Relaxed structures: Pmn21 Cu2MgSiS4(010) on P42/nmc ZrO2(101)

1 cell of Cu2MgSiS4(010) on 2 of ZrO2(101), with [001] along [10-1]; the film is strained by +2.8% and −4.2% in the plane and +1.2% along its normal. The learned potential PET-MAD placed the film on the substrate, for up to three pairs of terminations. DFT then relaxed up to 6 Å on each side of the interface, with the rest of the substrate held and the rest of the film rigid, and the same atoms of each slab alone.

The strained slab of Pmn21 Cu2MgSiS4(010) alone (12 Cu, 6 Mg, 24 S and 6 Si atoms), relaxed in r2SCAN+rVV10:
48
Lattice="0 6.3232 0 -7.1917 0 0 0 0 30.72" pbc="T T F"
S -5.359 0.89 6.623
S -1.956 0.89 6.622
Cu -5.44 2.988 7.302
Cu -1.878 2.987 7.301
S -3.659 4.311 7.532
Si -3.657 0.173 7.667
Mg -0.062 0.198 7.963
S -0.063 4.027 8.084
S -3.655 0.795 9.736
Mg -3.658 3.275 9.792
Si -0.062 3.324 10.115
S -0.059 1.184 10.184
Cu -5.415 0.072 11.015
Cu -1.894 0.068 11.011
S -5.547 4.114 11.12
S -1.769 4.11 11.121
S -1.968 0.943 13.149
S -5.33 0.953 13.149
Cu -5.492 3.247 13.25
Cu -1.846 3.226 13.246
S -3.657 4.33 14.12
Si -3.648 0.151 14.197
Mg -0.051 0.132 14.411
S -0.07 3.99 14.496
S -3.665 0.826 16.226
Mg -3.649 3.292 16.316
Si -0.055 3.315 16.524
S -0.062 1.172 16.605
Cu -5.441 0.068 17.478
Cu -1.897 0.081 17.471
S -5.568 4.11 17.572
S -1.736 4.112 17.574
S -5.361 0.956 19.595
S -1.955 0.96 19.594
Cu -5.499 3.238 19.714
Cu -1.807 3.243 19.717
S -3.657 4.347 20.521
Si -3.657 0.161 20.602
Mg -0.062 0.125 20.916
S -0.057 3.97 20.989
S -3.66 0.869 22.622
Mg -3.656 3.372 22.759
Si -0.059 3.321 23.056
S -0.065 1.147 23.186
Cu -5.471 6.129 23.381
Cu -1.853 6.127 23.383
S -1.754 4.05 24.098
S -5.558 4.052 24.098
